Relaxed point defects in InGa4Sb5 (Cmc21)

Each is one defect in a periodic cell, named by the atoms that it adds and removes. Nearby atoms may have rearranged, and its site needn't be the most stable one. Unless it was free, the lattice is the bulk crystal's, which may come from another functional.

One Sb vacancy (Ga24In6Sb29, charge +3), relaxed in r2SCAN:
59
Lattice="0 7.581 -7.2184 -10.9583 3.7905 0 0 7.581 14.4368" pbc="T T T"
Sb -2.296 6.29 -4.591
Sb -8.686 10.09 -4.59
Sb -4.459 10.201 -4.595
Ga -6.535 8.811 -3.625
In -0.006 5.05 -3.489
Ga -2.757 8.583 -3.496
Sb -4.387 5.012 -0.973
Sb -6.569 8.816 -0.95
Sb -8.559 4.972 -0.943
Sb -2.365 8.81 -0.928
Sb -8.602 12.604 -0.92
Sb -10.954 9.054 -0.665
In -0.011 2.499 -0.513
Ga -4.506 2.534 -0.054
In -0.007 10.093 -0.056
Ga -6.484 6.333 -0.042
Ga -2.32 6.337 -0.007
Ga -8.64 10.136 0.011
Ga -4.474 10.128 0.02
Sb -6.512 6.421 2.636
Sb -2.402 6.385 2.645
Sb -8.504 10.19 2.659
Sb -4.371 10.162 2.69
Sb -6.563 13.949 2.697
Sb -10.953 13.751 2.766
Ga -2.25 8.86 3.619
Ga -8.68 12.665 3.62
Ga -4.432 12.65 3.617
In -10.946 16.439 3.586
Ga -8.208 4.8 3.731
Ga -4.443 5.053 3.687
Ga -6.446 8.86 3.687
In -10.926 9.4 3.723
Sb -4.381 5.035 6.339
Sb -6.578 8.818 6.331
Sb -2.329 8.822 6.279
Sb -8.65 12.614 6.28
Sb -4.396 12.593 6.29
Sb -6.6 16.373 6.256
Sb -0.007 12.756 6.401
Sb -0.007 5.227 6.463
Ga -6.501 6.342 7.25
Ga -2.28 6.372 7.241
Ga -4.442 10.111 7.215
In -0.012 10.086 7.249
Ga -8.684 10.155 7.221
Ga -6.522 13.892 7.19
Ga -2.261 13.868 7.182
Ga -8.716 17.664 7.184
Sb -2.326 6.345 9.893
Sb -8.628 10.141 9.871
Sb -4.37 10.129 9.891
Sb -6.59 13.92 9.866
Sb -0.002 9.961 10.07
Ga -2.264 8.804 10.824
Ga -6.506 8.862 10.8
Ga -8.681 12.596 10.813
Ga -4.461 12.619 10.786
Sb -2.415 8.76 13.505

One Sb vacancy (Ga24In6Sb29, charge -3), loosely relaxed in r2SCAN:
59
Lattice="0 7.581 -7.2184 -10.9583 3.7905 0 0 7.581 14.4368" pbc="T T T"
Sb -2.314 6.35 -4.51
Sb -4.41 10.08 -4.503
Sb -8.548 10.532 -4.437
Ga -2.203 8.878 -3.657
Ga -6.637 8.867 -3.629
In -10.805 9.004 -3.608
Sb -8.599 12.57 -1.222
Sb -2.338 8.806 -0.954
Sb -8.706 4.99 -0.928
Sb -4.469 5.023 -0.906
Sb -6.645 8.755 -0.92
Sb -0.015 5.202 -0.772
Ga -4.491 2.52 0.024
Ga -2.311 6.327 -0.019
Ga -4.498 10.049 0.002
Ga -8.704 10.224 0.006
In -10.861 13.774 -0.047
In -0.056 2.521 0.132
Ga -6.631 6.283 0.149
Ga -6.367 6.42 2.611
Sb -2.457 6.286 2.661
Sb -8.707 10.128 2.682
Sb -4.485 10.065 2.704
Sb -6.629 13.894 2.707
Sb -0.06 9.932 2.791
Sb -10.766 6.022 2.911
In -0.097 4.95 3.526
Ga -4.66 4.991 3.615
Ga -6.653 8.662 3.584
Ga -2.32 8.76 3.586
Ga -8.759 12.578 3.641
Ga -4.471 12.582 3.607
In -0.033 12.613 3.638
Sb -4.428 4.974 6.318
Sb -6.638 8.764 6.295
Sb -2.366 8.758 6.275
Sb -8.686 12.571 6.306
Sb -4.422 12.569 6.309
Sb -6.642 16.387 6.315
Sb -0.039 5.135 6.389
Sb -0.023 12.769 6.458
Ga -6.624 6.237 7.229
Ga -2.291 6.269 7.219
Ga -8.754 10.08 7.22
Ga -4.507 10.052 7.215
Ga -6.563 13.882 7.231
In -0.059 10.069 7.259
Ga -2.305 13.893 7.252
Ga -8.731 17.699 7.372
Sb -2.354 6.351 9.897
Sb -8.677 10.127 9.894
Sb -4.409 10.13 9.913
Sb -6.611 13.925 9.917
Sb -0.004 10.041 10.078
Ga -6.543 8.812 10.843
Ga -2.261 8.837 10.858
Ga -8.722 12.597 10.854
Ga -4.45 12.633 10.851
Sb -2.36 8.797 13.525

One Sb vacancy (Ga24In6Sb29, charge +1), loosely relaxed in r2SCAN:
59
Lattice="0 7.581 -7.2184 -10.9583 3.7905 0 0 7.581 14.4368" pbc="T T T"
Sb -2.287 6.311 -4.584
Sb -8.681 10.105 -4.582
Sb -4.455 10.207 -4.612
Ga -2.552 8.715 -3.61
Ga -6.523 8.825 -3.608
In -0.001 5.007 -3.502
Sb -4.399 5.026 -0.966
Sb -6.587 8.825 -0.953
Sb -2.312 8.817 -0.99
Sb -8.659 12.628 -0.966
Sb -8.789 5.122 -0.782
Sb -0.001 5.092 -0.698
Ga -4.444 2.515 -0.078
Ga -6.544 6.313 -0.074
Ga -2.261 6.326 -0.068
Ga -4.452 10.121 -0.053
Ga -8.722 10.138 -0.044
In -0.02 10.153 -0.015
In -0.013 2.639 0.882
Sb -2.317 6.325 2.6
Sb -6.51 6.438 2.61
Sb -8.621 10.115 2.622
Sb -4.329 10.139 2.639
Sb -6.572 13.904 2.654
Sb -10.952 13.759 2.789
In -10.945 8.615 3.319
Ga -8.387 4.928 3.632
Ga -4.429 5.08 3.615
Ga -2.217 8.793 3.595
Ga -6.468 8.901 3.602
Ga -8.703 12.591 3.579
Ga -4.395 12.639 3.591
In -10.938 16.455 3.602
Sb -0.015 5.185 6.218
Sb -8.654 12.597 6.24
Sb -4.383 5.045 6.286
Sb -6.567 8.847 6.285
Sb -2.338 8.817 6.253
Sb -4.382 12.636 6.293
Sb -6.602 16.406 6.264
Sb -0.004 12.792 6.416
Ga -6.521 6.348 7.18
Ga -2.244 6.348 7.188
Ga -8.731 10.122 7.161
Ga -4.43 10.134 7.232
In -0.014 10.093 7.197
Ga -6.556 13.903 7.197
Ga -2.256 13.97 7.185
Ga -8.712 17.756 7.187
Sb -2.302 6.394 9.886
Sb -4.348 10.132 9.93
Sb -8.63 10.163 9.855
Sb -6.63 13.919 9.899
Sb -10.953 13.746 10.014
Ga -6.51 8.836 10.793
Ga -4.47 12.652 10.807
Ga -2.199 8.856 10.941
Ga -8.743 12.616 10.935
Sb -2.183 8.92 13.665

One Sb vacancy (Ga24In6Sb29, charge -1), relaxed in r2SCAN:
59
Lattice="0 7.581 -7.2184 -10.9583 3.7905 0 0 7.581 14.4368" pbc="T T T"
Sb -2.31 6.355 -4.576
Sb -4.418 10.15 -4.606
Sb -8.763 10.461 -4.434
Ga -2.067 8.961 -4.054
Ga -6.628 8.982 -3.611
In -10.943 8.861 -3.496
Sb -2.196 8.814 -1.204
Sb -8.675 12.6 -0.957
Sb -4.408 5.058 -0.936
Sb -6.568 8.835 -0.94
Sb -8.834 5.115 -0.744
Sb -0.013 4.961 -0.638
Ga -4.488 2.526 -0.07
Ga -2.206 6.364 -0.055
Ga -4.333 10.075 -0.136
Ga -6.57 6.331 -0.007
Ga -8.738 10.097 -0.013
In -0.011 10.094 0.067
In -0.302 2.34 0.837
Sb -2.066 6.155 2.646
Sb -8.602 10.11 2.65
Sb -4.208 10.096 2.586
Sb -6.504 6.405 2.673
Sb -6.548 13.897 2.655
Sb -10.935 13.759 2.864
Ga -4.348 5.064 3.521
In -10.566 8.138 3.508
Ga -6.397 8.909 3.509
Ga -8.932 5.607 3.613
Ga -2.16 8.673 3.608
Ga -8.672 12.587 3.6
Ga -4.377 12.604 3.566
In -10.938 16.475 3.625
Sb -4.377 5.016 6.229
Sb -6.578 8.807 6.236
Sb -2.344 8.794 6.273
Sb -10.949 8.942 6.306
Sb -8.652 12.58 6.266
Sb -4.421 12.59 6.278
Sb -6.664 16.422 6.315
Sb -0.018 12.8 6.439
Ga -6.535 6.298 7.168
Ga -2.253 6.304 7.169
Ga -8.718 10.096 7.195
Ga -4.479 10.094 7.226
In -0.017 10.092 7.196
Ga -6.571 13.904 7.23
Ga -2.31 13.908 7.189
Ga -8.759 17.771 7.326
Sb -2.302 6.392 9.852
Sb -8.625 10.177 9.886
Sb -4.415 10.204 9.921
Sb -6.696 14.016 9.938
Sb -0.01 9.997 10.013
Ga -6.523 8.835 10.839
Ga -2.267 8.877 10.822
Ga -4.502 12.76 10.827
Ga -8.774 12.636 10.973
Sb -2.341 8.819 13.49

One Sb vacancy (Ga24In6Sb29, charge -2, atomic moments summing to 0.6 μB), relaxed in r2SCAN:
59
Lattice="0 7.581 -7.2184 -10.9583 3.7905 0 0 7.581 14.4368" pbc="T T T"
Sb -2.325 6.33 -4.514
Sb -4.386 10.099 -4.509
Sb -8.569 10.528 -4.459
Ga -2.197 8.84 -3.633
Ga -6.601 8.888 -3.614
In -10.816 8.997 -3.596
Sb -8.598 12.574 -1.237
Sb -8.698 4.983 -0.949
Sb -4.472 5.022 -0.911
Sb -6.642 8.759 -0.921
Sb -2.334 8.8 -0.941
Sb -0.01 5.192 -0.762
Ga -4.493 2.52 0.021
Ga -2.315 6.317 -0.018
Ga -4.499 10.054 -0.001
Ga -8.712 10.226 0.007
In -10.862 13.771 -0.038
In -0.047 2.498 0.11
Ga -6.64 6.274 0.135
Ga -6.372 6.417 2.594
Sb -2.438 6.277 2.66
Sb -8.687 10.132 2.681
Sb -4.471 10.06 2.698
Sb -6.636 13.894 2.709
Sb -0.053 9.94 2.794
Sb -10.774 6.016 2.893
Ga -4.634 5.007 3.63
In -0.059 4.965 3.55
Ga -6.632 8.671 3.597
Ga -2.306 8.762 3.588
Ga -4.479 12.59 3.611
In -0.036 12.629 3.637
Ga -8.761 12.588 3.651
Sb -4.431 4.984 6.323
Sb -6.638 8.764 6.297
Sb -2.366 8.76 6.274
Sb -8.692 12.569 6.308
Sb -4.428 12.564 6.308
Sb -6.642 16.381 6.321
Sb -0.04 5.135 6.4
Sb -0.033 12.764 6.454
Ga -6.633 6.238 7.236
Ga -2.294 6.275 7.228
Ga -4.504 10.047 7.218
Ga -8.752 10.077 7.22
Ga -6.567 13.873 7.231
In -0.062 10.066 7.255
Ga -2.31 13.885 7.252
Ga -8.743 17.695 7.352
Sb -2.363 6.355 9.902
Sb -8.678 10.129 9.887
Sb -4.421 10.127 9.912
Sb -6.627 13.94 9.912
Sb -0.009 10.04 10.07
Ga -8.729 12.605 10.842
Ga -6.554 8.82 10.85
Ga -2.267 8.852 10.863
Ga -4.47 12.638 10.851
Sb -2.364 8.79 13.528

One Sb vacancy (Ga24In6Sb29, charge -4, atomic moments summing to 0.5 μB), loosely relaxed in r2SCAN:
59
Lattice="0 7.581 -7.2184 -10.9583 3.7905 0 0 7.581 14.4368" pbc="T T T"
Sb -2.286 6.355 -4.505
Sb -4.368 10.117 -4.5
Sb -8.487 10.77 -4.398
Ga -2.167 8.891 -3.67
Ga -6.626 8.96 -3.64
In -10.716 9.052 -3.638
Sb -8.613 12.559 -1.193
Sb -8.675 5.022 -0.986
Sb -2.346 8.805 -0.959
Sb -4.469 5.027 -0.912
Sb -6.654 8.763 -0.925
Sb -0.011 5.212 -0.787
Ga -4.476 2.524 0.029
Ga -2.311 6.325 -0.012
Ga -4.507 10.053 0.005
Ga -8.711 10.217 0.036
In -10.881 13.775 -0.022
In -0.02 2.526 0.11
Ga -6.618 6.292 0.189
Ga -6.781 6.085 2.675
Sb -2.444 6.278 2.673
Sb -4.53 9.995 2.711
Sb -8.668 10.105 2.707
Sb -6.62 13.891 2.724
Sb -0.054 9.941 2.821
Sb -10.714 6.01 2.896
In -0.075 4.951 3.508
Ga -6.679 8.44 3.524
Ga -4.705 5.059 3.565
Ga -2.323 8.756 3.578
Ga -4.476 12.523 3.6
Ga -8.75 12.564 3.648
In -0.027 12.632 3.653
Sb -4.438 4.976 6.3
Sb -6.633 8.74 6.267
Sb -2.369 8.756 6.275
Sb -8.678 12.565 6.318
Sb -4.411 12.569 6.31
Sb -6.642 16.405 6.325
Sb -0.049 5.13 6.381
Sb -10.945 16.577 6.481
Ga -6.623 6.235 7.246
Ga -2.303 6.261 7.22
Ga -4.516 10.047 7.217
Ga -8.747 10.052 7.201
Ga -6.552 13.891 7.232
In -0.06 10.072 7.26
Ga -2.287 13.901 7.258
Ga -8.704 17.78 7.399
Sb -2.369 6.334 9.903
Sb -8.669 10.123 9.874
Sb -4.407 10.141 9.916
Sb -6.614 13.978 9.918
Sb -0.015 10.061 10.078
Ga -6.537 8.82 10.849
Ga -8.73 12.606 10.806
Ga -4.444 12.656 10.84
Ga -2.258 8.83 10.853
Sb -2.345 8.805 13.526

One Ga vacancy (Ga23In6Sb30, charge -3), relaxed in r2SCAN:
59
Lattice="0 7.581 -7.2184 -10.9583 3.7905 0 0 7.581 14.4368" pbc="T T T"
Sb -4.353 10.166 -4.557
Sb -2.324 6.371 -4.519
Sb -8.628 10.155 -4.534
Ga -6.471 8.871 -3.604
Ga -2.25 8.864 -3.515
In -10.938 8.896 -3.445
Sb -8.627 5.048 -0.921
Sb -2.367 8.475 -0.885
Sb -6.541 8.809 -0.912
Sb -8.662 12.574 -0.926
Sb -4.11 5.156 -0.84
Sb -0.239 5.396 -0.66
Ga -4.466 2.651 -0.054
Ga -6.402 6.261 -0.066
Ga -8.764 10.026 -0.086
In -0.15 9.993 -0.072
Ga -4.321 10.065 -0.082
In -10.936 6.46 -0.034
Sb -2.34 6.353 2.371
Sb -8.654 10.116 2.626
Sb -4.337 10.108 2.645
Sb -6.541 6.331 2.657
Sb -6.579 13.92 2.674
Sb -0.002 2.409 2.8
Sb -0.036 9.931 2.784
Ga -8.683 5.067 3.613
Ga -4.32 5.104 3.59
In -0.106 5.129 3.588
Ga -2.258 8.674 3.606
Ga -6.505 8.841 3.55
Ga -8.712 12.585 3.566
Ga -4.434 12.591 3.595
In -10.94 16.407 3.61
Sb -4.386 5.016 6.288
Sb -6.59 8.814 6.262
Sb -2.331 8.807 6.283
Sb -8.647 12.59 6.252
Sb -4.37 12.61 6.294
Sb -6.573 16.397 6.298
Sb -0.017 5.157 6.427
Sb -0.004 12.788 6.434
Ga -6.533 6.304 7.191
Ga -2.268 6.33 7.223
Ga -8.724 10.114 7.201
Ga -4.453 10.103 7.224
Ga -6.529 13.896 7.216
Ga -8.695 17.729 7.229
In -0.009 10.086 7.252
Ga -2.261 13.952 7.259
Sb -2.321 6.353 9.9
Sb -8.624 10.152 9.879
Sb -4.373 10.163 9.913
Sb -6.562 13.939 9.905
Sb -10.956 13.789 10.069
Ga -6.498 8.837 10.825
Ga -8.681 12.624 10.846
Ga -2.251 8.825 10.866
Ga -4.437 12.642 10.941
Sb -2.324 8.846 13.533

One Ga vacancy (Ga23In6Sb30, charge -2, atomic moments summing to 0.5 μB), loosely relaxed in r2SCAN:
59
Lattice="0 7.581 -7.2184 -10.9583 3.7905 0 0 7.581 14.4368" pbc="T T T"
Sb -2.301 6.349 -4.559
Sb -8.638 10.155 -4.536
Sb -4.354 10.162 -4.543
Ga -2.258 8.825 -3.558
Ga -6.496 8.871 -3.611
In -10.934 8.884 -3.455
Sb -8.598 5.051 -0.929
Sb -4.144 5.21 -0.883
Sb -2.423 8.486 -0.917
Sb -6.581 8.818 -0.927
Sb -8.663 12.565 -0.932
Sb -0.248 5.37 -0.673
Ga -8.78 10.03 -0.06
Ga -4.376 10.063 -0.054
Ga -4.386 2.648 -0.033
Ga -6.417 6.304 -0.039
In -10.91 6.44 -0.011
In -0.135 9.964 -0.042
Sb -2.339 6.359 2.398
Sb -8.651 10.114 2.641
Sb -6.55 6.335 2.671
Sb -4.353 10.115 2.66
Sb -6.575 13.921 2.677
Sb -10.952 6.196 2.823
Sb -0.034 9.927 2.802
Ga -8.688 5.053 3.618
Ga -4.346 5.096 3.595
In -0.102 5.127 3.596
Ga -2.272 8.69 3.623
Ga -6.51 8.838 3.567
Ga -8.703 12.584 3.572
Ga -4.431 12.6 3.598
In -10.94 16.411 3.603
Sb -4.378 5.007 6.282
Sb -6.588 8.803 6.269
Sb -2.331 8.799 6.292
Sb -8.636 12.599 6.258
Sb -4.366 12.613 6.288
Sb -6.542 16.449 6.295
Sb -0.047 5.138 6.426
Sb -10.943 16.578 6.421
Ga -6.537 6.292 7.203
Ga -2.28 6.329 7.241
Ga -8.737 10.103 7.198
Ga -4.456 10.107 7.224
In -0.007 10.089 7.247
Ga -6.513 13.921 7.214
Ga -2.249 13.942 7.231
Ga -8.692 17.736 7.233
Sb -2.321 6.355 9.905
Sb -8.626 10.149 9.872
Sb -4.363 10.16 9.912
Sb -6.568 13.946 9.902
Sb -10.947 13.791 10.059
Ga -6.493 8.843 10.82
Ga -8.681 12.619 10.841
Ga -2.237 8.827 10.851
Ga -4.428 12.653 10.894
Sb -2.278 8.84 13.512

One In vacancy (Ga24In5Sb30, charge -3), relaxed in r2SCAN:
59
Lattice="0 7.581 -7.2184 -10.9583 3.7905 0 0 7.581 14.4368" pbc="T T T"
Sb -2.321 6.387 -4.538
Sb -4.354 10.146 -4.519
Sb -8.622 10.184 -4.534
In -10.943 8.883 -3.569
Ga -6.5 8.854 -3.602
Ga -2.244 8.836 -3.466
Sb -8.636 5.028 -0.942
Sb -4.35 5.066 -0.912
Sb -6.588 8.858 -0.912
Sb 0 5.242 -0.753
Sb -2.017 9.012 -0.816
Sb -8.951 12.789 -0.814
Ga -4.34 10.052 -0.074
In -0.009 2.534 0.034
Ga -4.454 2.552 0.005
Ga -6.517 6.351 -0.001
Ga -2.255 6.503 -0.02
Ga -8.692 10.28 -0.025
Sb -10.95 13.718 2.41
Sb -6.592 6.354 2.695
Sb -2.302 6.375 2.675
Sb -4.346 10.12 2.653
Sb -8.638 10.173 2.668
Sb -6.61 13.909 2.651
Sb -10.954 6.186 2.839
Ga -4.438 12.631 3.549
Ga -4.422 5.078 3.617
Ga -6.502 8.872 3.601
Ga -2.127 8.883 3.574
Ga -8.807 12.673 3.581
In -10.951 16.274 3.557
In -10.94 8.888 3.749
Ga -8.686 5.051 3.755
Sb -4.385 5.027 6.311
Sb -6.62 8.797 6.296
Sb -2.326 8.786 6.252
Sb -8.656 12.572 6.258
Sb -4.39 12.6 6.261
Sb -6.586 16.399 6.268
Sb -0.003 12.775 6.396
Sb -0.026 4.81 6.554
Ga -6.623 6.237 7.142
Ga -2.153 6.28 7.136
Ga -8.852 10.061 7.138
Ga -4.457 10.082 7.178
In -0.014 10.076 7.225
Ga -6.543 13.886 7.194
Ga -2.267 13.912 7.221
Ga -8.708 17.713 7.229
Sb -2.294 6.329 9.843
Sb -8.666 10.127 9.843
Sb -4.372 10.136 9.883
Sb -6.578 13.933 9.895
Sb 0 9.972 10.052
Ga -6.525 8.83 10.774
Ga -2.255 8.784 10.821
Ga -8.688 12.58 10.822
Ga -4.422 12.633 10.828
Sb -2.335 8.812 13.495

One In vacancy (Ga24In5Sb30, charge -2, atomic moments summing to 0.5 μB), loosely relaxed in r2SCAN:
59
Lattice="0 7.581 -7.2184 -10.9583 3.7905 0 0 7.581 14.4368" pbc="T T T"
Sb -2.31 6.389 -4.533
Sb -8.623 10.181 -4.543
Sb -4.356 10.156 -4.522
Ga -6.501 8.85 -3.617
In -10.933 8.881 -3.574
Ga -2.232 8.85 -3.499
Sb -8.62 5.031 -0.952
Sb -4.334 5.102 -0.915
Sb -6.548 8.863 -0.927
Sb -10.911 9.024 -0.763
Sb -2.044 9.017 -0.847
Sb -8.95 12.769 -0.821
Ga -4.338 10.092 -0.05
Ga -4.436 2.569 0.004
In -10.957 6.32 0.009
Ga -6.516 6.36 0.005
Ga -2.194 6.483 -0.005
Ga -8.651 10.268 -0.003
Sb -10.951 13.725 2.422
Sb -6.599 6.356 2.695
Sb -2.296 6.372 2.679
Sb -4.36 10.128 2.663
Sb -8.63 10.166 2.684
Sb -6.606 13.905 2.665
Sb -10.939 6.181 2.797
Ga -4.439 5.082 3.609
Ga -6.51 8.859 3.609
Ga -2.159 8.88 3.573
In -0.01 12.495 3.575
Ga -4.442 12.629 3.564
Ga -8.811 12.664 3.588
Ga -8.693 5.04 3.746
In -10.947 8.862 3.712
Sb -2.317 8.78 6.242
Sb -4.421 5.039 6.294
Sb -6.616 8.793 6.293
Sb -8.696 12.55 6.26
Sb -4.393 12.593 6.268
Sb -6.578 16.404 6.275
Sb -0.008 12.773 6.404
Sb -0.073 4.828 6.52
Ga -6.632 6.25 7.167
Ga -2.196 6.282 7.157
Ga -8.836 10.029 7.169
Ga -4.452 10.077 7.188
In -0.025 10.082 7.243
Ga -6.564 13.872 7.19
Ga -2.276 13.918 7.225
Ga -8.708 17.719 7.223
Sb -2.307 6.337 9.854
Sb -8.666 10.12 9.86
Sb -4.374 10.136 9.884
Sb -6.577 13.927 9.888
Sb -0.002 9.974 10.057
Ga -6.521 8.824 10.784
Ga -2.255 8.79 10.823
Ga -8.686 12.583 10.817
Ga -4.415 12.637 10.826
Sb -2.327 8.814 13.49

One interstitial Sb atom (Ga24In6Sb31, charge +1), relaxed in r2SCAN:
61
Lattice="0 7.581 -7.2184 -10.9583 3.7905 0 0 7.581 14.4368" pbc="T T T"
Sb -2.383 6.343 -4.562
Sb -8.7 10.125 -4.578
Sb -4.428 10.153 -4.526
Ga -6.572 8.838 -3.667
In -0.054 5.064 -3.612
Ga -2.304 8.813 -3.645
Sb -8.701 4.978 -0.968
Sb -4.436 4.975 -0.951
Sb -6.708 8.727 -0.982
Sb -2.329 8.754 -0.955
Sb -8.653 12.533 -0.925
Sb -0.058 5.157 -0.802
Ga -4.549 10.117 -0.304
Ga -4.507 2.501 0.015
In -0.048 2.473 0.022
Ga -6.578 6.249 -0.04
Ga -2.322 6.28 -0.032
Ga -8.778 10.082 0.054
In -10.952 13.82 0.073
Sb -2.902 10.772 2.023
Sb -5.687 10.663 2.203
Sb -6.698 6.292 2.631
Sb -2.449 6.399 2.611
Sb -8.866 10.049 2.727
Sb -6.56 14.009 2.679
Sb -0.056 2.368 2.831
Sb -10.727 13.674 2.887
Ga -4.532 5.092 3.525
Ga -8.77 4.986 3.63
Ga -6.708 8.714 3.65
Ga -2.117 8.813 3.627
Ga -8.523 12.517 3.65
Ga -4.413 12.756 3.628
In -10.888 16.401 3.626
In -0.241 5.034 3.674
Sb -4.422 5.082 6.186
Sb -6.637 8.778 6.3
Sb -2.369 8.79 6.258
Sb -8.647 12.56 6.297
Sb -4.408 12.554 6.289
Sb -6.626 16.368 6.3
Sb -0.049 12.749 6.434
Sb -0.046 5.139 6.467
Ga -6.557 6.282 7.209
Ga -2.291 6.311 7.207
Ga -8.742 10.099 7.221
Ga -4.492 10.06 7.195
In -0.041 10.054 7.204
Ga -6.545 13.868 7.206
Ga -2.305 13.893 7.206
Ga -8.754 17.679 7.205
Sb -2.243 6.407 9.887
Sb -4.397 10.138 9.88
Sb -8.637 10.172 9.871
Sb -6.612 13.92 9.884
Sb -0.032 9.962 10.013
Ga -6.53 8.906 10.848
Ga -8.732 12.626 10.813
Ga -4.481 12.621 10.803
Ga -2.276 8.882 10.884
Sb -2.384 8.792 13.526

One interstitial Sb atom (Ga24In6Sb31, charge +3), relaxed in r2SCAN:
61
Lattice="0 7.581 -7.2184 -10.9583 3.7905 0 0 7.581 14.4368" pbc="T T T"
Sb -2.348 6.364 -4.556
Sb -4.374 10.124 -4.566
Sb -8.587 10.171 -4.563
Ga -2.254 8.831 -3.633
Ga -6.486 8.866 -3.606
In -10.934 9.02 -3.572
Sb -8.639 5.056 -0.965
Sb -2.353 8.774 -0.978
Sb -8.665 12.595 -0.966
Sb -4.411 5.032 -0.927
Sb -6.609 8.814 -0.937
Sb -0.013 5.2 -0.763
Ga -4.498 2.549 -0.018
In -0.022 2.499 -0.004
Ga -6.534 6.338 -0.04
Ga -2.29 6.326 -0.007
Ga -4.452 10.026 -0.014
In -0.043 9.996 0.024
Ga -8.704 10.143 -0.005
Sb -6.585 6.331 2.631
Sb -2.335 6.333 2.661
Sb -8.581 10.137 2.658
Sb -4.325 10.09 2.659
Sb -6.568 13.897 2.703
Sb -10.957 6.162 2.812
Sb -10.925 13.725 2.819
Ga -4.458 5.027 3.532
Ga -6.462 8.804 3.535
In -10.929 8.87 3.505
Ga -8.688 5.05 3.595
Ga -2.196 8.783 3.581
Ga -4.482 12.55 3.593
Ga -8.698 12.564 3.641
In -10.932 16.4 3.584
Sb -4.526 4.905 6.216
Sb -6.411 8.711 6.217
Sb -2.292 8.784 6.286
Sb -8.653 12.6 6.321
Sb -4.397 12.587 6.255
Sb -0.036 13.082 6.348
Sb -6.618 16.382 6.282
Sb -10.934 8.905 6.362
Ga -2.442 6.173 7.107
Ga -8.499 9.991 7.145
Ga -6.569 6.259 7.24
In -0.01 10.485 7.188
Ga -2.369 13.997 7.239
Ga -8.655 17.781 7.229
Ga -4.414 10.118 7.255
Ga -6.505 13.914 7.255
Sb -0.023 7.614 8.135
Sb -2.324 6.352 9.839
Sb -8.593 10.142 9.866
Sb -4.388 10.167 9.908
Sb -6.545 13.962 9.914
Sb -10.953 13.821 10.08
Ga -6.447 8.797 10.839
Ga -2.285 8.843 10.841
Ga -8.639 12.637 10.819
Ga -4.434 12.649 10.846
Sb -2.379 8.856 13.491

One interstitial Sb atom (Ga24In6Sb31, charge -1), loosely relaxed in r2SCAN:
61
Lattice="0 7.581 -7.2184 -10.9583 3.7905 0 0 7.581 14.4368" pbc="T T T"
Sb -2.309 6.395 -4.565
Sb -8.615 10.214 -4.613
Sb -4.376 10.155 -4.51
Ga -6.561 8.841 -3.712
Ga -2.249 8.833 -3.578
In -10.906 8.994 -3.598
Sb -6.709 8.743 -1.07
Sb -8.656 4.996 -0.966
Sb -4.389 5.017 -0.937
Sb -2.35 8.8 -0.903
Sb -8.615 12.576 -0.875
Sb -0.014 5.19 -0.785
Ga -4.595 10.043 -0.147
Ga -4.443 2.53 0.024
In -10.955 6.292 0.049
Ga -6.545 6.299 -0.043
Ga -2.271 6.324 -0.001
In -0.013 10.04 0.144
Ga -8.721 10.097 0.052
Sb -5.586 10.595 2.246
Sb -2.747 10.823 2.343
Sb -6.609 6.29 2.648
Sb -2.386 6.389 2.658
Sb -8.789 10.026 2.732
Sb -6.334 13.978 2.759
Sb -10.948 6.168 2.865
Sb -10.583 13.64 2.934
Ga -4.463 5.075 3.604
Ga -8.334 12.485 3.63
In -10.904 16.389 3.587
Ga -8.674 5.033 3.673
In -0.171 5.044 3.716
Ga -6.626 8.694 3.656
Ga -1.999 8.786 3.703
Ga -4.094 12.745 3.668
Sb -4.354 5.007 6.272
Sb -2.288 8.749 6.317
Sb -6.558 8.758 6.327
Sb -8.58 12.545 6.285
Sb -4.329 12.581 6.305
Sb -6.56 16.394 6.29
Sb 0.001 12.748 6.407
Sb -10.95 8.942 6.52
Ga -4.408 10.083 7.197
In -10.928 13.85 7.219
Ga -6.49 13.878 7.181
Ga -2.237 13.931 7.199
Ga -8.709 17.69 7.172
Ga -6.465 6.265 7.287
Ga -2.245 6.293 7.331
Ga -8.657 10.095 7.256
Sb -8.593 10.173 9.905
Sb -4.357 10.226 9.889
Sb -6.569 13.935 9.854
Sb -2.122 6.663 9.982
Sb -10.859 13.922 10.031
Ga -6.464 8.907 10.822
Ga -2.156 9.105 10.847
Ga -8.677 12.646 10.814
Ga -4.422 12.695 10.809
Sb -2.319 8.841 13.5

One interstitial Sb atom (Ga24In6Sb31, charge -3), loosely relaxed in r2SCAN:
61
Lattice="0 7.581 -7.2184 -10.9583 3.7905 0 0 7.581 14.4368" pbc="T T T"
Sb -2.328 6.225 -4.624
Sb -4.336 10.077 -4.536
Sb -8.707 10.437 -4.49
Ga -6.599 9.013 -3.694
Ga -2.467 8.565 -3.557
In -10.899 8.909 -3.612
Sb -8.63 12.879 -1.185
Sb -4.398 5.073 -1.003
Sb -6.648 8.944 -1.032
Sb -8.679 5.154 -0.909
Sb -2.415 8.834 -0.904
Sb -0.078 5.282 -0.794
Ga -8.798 10.408 -0.239
Ga -6.5 6.453 -0.062
Ga -4.454 2.605 0.008
Ga -2.328 6.381 0.039
In -0.026 10.12 -0.035
Ga -4.528 10.173 0.045
In -0.087 2.61 0.114
Sb -7.7 10.994 2.069
Sb -8.611 8.307 2.317
Sb -6.273 5.514 2.398
Sb -2.182 6.469 2.703
Sb -4.563 10.1 2.72
Sb -6.593 14.123 2.744
Sb -0.052 10.073 2.801
Sb -0.421 2.344 2.888
Ga -8.788 5.62 3.402
Ga -6.298 8.066 3.591
Ga -2.316 8.966 3.605
Ga -4.505 12.653 3.567
Ga -8.761 12.766 3.606
In -10.935 16.54 3.624
Ga -4.093 4.961 3.686
In -10.934 8.858 3.678
Sb -6.569 8.876 6.218
Sb -2.328 8.875 6.284
Sb -8.644 12.643 6.265
Sb -4.409 12.657 6.27
Sb -6.619 16.514 6.331
Sb -4.388 5.091 6.359
Sb -10.94 16.647 6.438
Sb -0.016 5.268 6.481
In 0 10.149 7.239
Ga -8.672 10.165 7.215
Ga -4.473 10.156 7.195
Ga -6.544 13.978 7.205
Ga -2.282 13.97 7.162
Ga -6.555 6.442 7.265
Ga -2.274 6.41 7.257
Ga -8.717 17.857 7.304
Sb -2.344 6.395 9.912
Sb -4.389 10.209 9.875
Sb -8.622 10.256 9.89
Sb -6.62 14.036 9.897
Sb -0.028 10.003 10.046
Ga -2.294 8.877 10.831
Ga -4.467 12.677 10.766
Ga -6.496 8.997 10.869
Ga -8.717 12.702 10.862
Sb -2.358 8.87 13.477
